Relaxed structures: F-43m GaN(110) on F-43m ScAuSn(110)

2 cells of GaN(110) on 1 of ScAuSn(110), with [001] along [1-10]; the film is strained by +1.4% and +1.4% in the plane and −0.6% along its normal. The learned potential PET-MAD placed the film on the substrate, for up to three pairs of terminations. DFT then relaxed up to 6 Å on each side of the interface, with the rest of the substrate held and the rest of the film rigid, and the same atoms of each slab alone.

The interface (10 Au, 24 Ga, 24 N, 10 Sc and 10 Sn atoms), relaxed in r2SCAN+rVV10:
78
Lattice="4.5607 0 0 0 6.4499 0 0 0 53.76" pbc="T T F"
Sn 2.275 0.13 6.728
Au 4.56 4.958 7.008
Sc 2.279 3.28 7.059
Sc 0.002 0.005 9.224
Sn 4.559 3.204 9.236
Au 2.281 1.576 9.251
Sn 2.28 0 11.523
Sc 2.28 3.225 11.523
Au 0 4.837 11.523
Sc 0 0 13.803
Au 2.28 1.613 13.803
Sn 0 3.225 13.803
Sn 2.28 0 16.083
Sc 2.28 3.225 16.083
Au 0 4.837 16.083
Sc 0 0 18.364
Au 2.28 1.613 18.364
Sn 0 3.225 18.364
Sn 2.28 0 20.644
Sc 2.28 3.225 20.644
Au 0 4.837 20.644
Sc 0 0 22.924
Au 2.28 1.613 22.924
Sn 0 3.225 22.924
Sn 2.272 0.003 25.17
Sc 2.278 3.284 25.175
Au 4.553 4.875 25.225
Au 2.237 1.581 27.328
Sn 0.015 3.117 27.48
Sc 4.551 0.028 27.622
Ga 2.971 1.458 29.658
N 4.124 3.109 29.723
N 4.205 6.295 29.693
Ga 3.175 4.721 29.896
Ga 0.781 3.078 31.23
Ga 0.783 6.331 31.249
N 1.891 1.476 31.283
N 1.881 4.707 31.284
Ga 3.062 1.48 32.84
N 4.188 3.091 32.832
N 4.183 6.316 32.838
Ga 3.067 4.702 32.868
N 1.904 1.482 34.416
Ga 0.776 3.09 34.411
N 1.898 4.706 34.419
Ga 0.776 6.323 34.413
Ga 3.056 1.484 35.989
N 4.184 3.097 35.989
Ga 3.056 4.709 35.989
N 4.184 6.322 35.989
N 1.904 1.484 37.569
Ga 0.776 3.097 37.57
N 1.904 4.709 37.569
Ga 0.776 6.322 37.57
Ga 3.056 1.484 39.15
N 4.184 3.097 39.15
Ga 3.056 4.709 39.15
N 4.184 6.322 39.15
N 1.904 1.484 40.73
Ga 0.776 3.097 40.73
N 1.904 4.709 40.73
Ga 0.776 6.322 40.73
Ga 3.056 1.484 42.311
N 4.184 3.097 42.31
Ga 3.056 4.709 42.311
N 4.184 6.322 42.31
N 1.913 1.484 43.891
Ga 0.786 3.097 43.864
N 1.913 4.709 43.891
Ga 0.786 6.322 43.864
Ga 3.072 1.485 45.51
N 4.172 3.096 45.471
Ga 3.072 4.71 45.51
N 4.172 6.321 45.471
Ga 0.999 3.096 46.812
Ga 0.999 6.321 46.812
N 1.874 1.483 47.031
N 1.874 4.708 47.031

The strained slab of F-43m GaN(110) alone (24 Ga and 24 N atoms), relaxed in r2SCAN+rVV10:
48
Lattice="4.5607 0 0 0 6.4499 0 0 0 30.72" pbc="T T F"
N 4.134 3.11 6.689
N 4.134 6.335 6.689
Ga 3.256 1.497 6.905
Ga 3.256 4.722 6.905
Ga 0.767 3.11 8.214
Ga 0.767 6.335 8.214
N 1.866 1.498 8.251
N 1.866 4.723 8.251
N 4.166 3.11 9.836
N 4.166 6.335 9.836
Ga 3.039 1.498 9.855
Ga 3.039 4.723 9.855
N 1.877 1.498 11.415
Ga 0.751 3.11 11.408
N 1.877 4.723 11.415
Ga 0.751 6.335 11.408
Ga 3.034 1.498 12.987
N 4.162 3.11 12.987
Ga 3.034 4.723 12.987
N 4.162 6.335 12.987
N 1.881 1.498 14.567
Ga 0.754 3.11 14.567
N 1.881 4.723 14.567
Ga 0.754 6.335 14.567
Ga 3.034 1.498 16.148
N 4.162 3.11 16.147
Ga 3.034 4.723 16.148
N 4.162 6.335 16.147
N 1.881 1.498 17.728
Ga 0.754 3.11 17.728
N 1.881 4.723 17.728
Ga 0.754 6.335 17.728
Ga 3.034 1.498 19.308
N 4.162 3.11 19.308
Ga 3.034 4.723 19.308
N 4.162 6.335 19.308
N 1.89 1.498 20.889
Ga 0.764 3.111 20.862
N 1.89 4.723 20.889
Ga 0.764 6.336 20.862
Ga 3.05 1.498 22.508
N 4.149 3.11 22.469
Ga 3.05 4.723 22.508
N 4.149 6.335 22.469
Ga 0.977 3.109 23.81
Ga 0.977 6.334 23.81
N 1.852 1.497 24.029
N 1.852 4.721 24.029
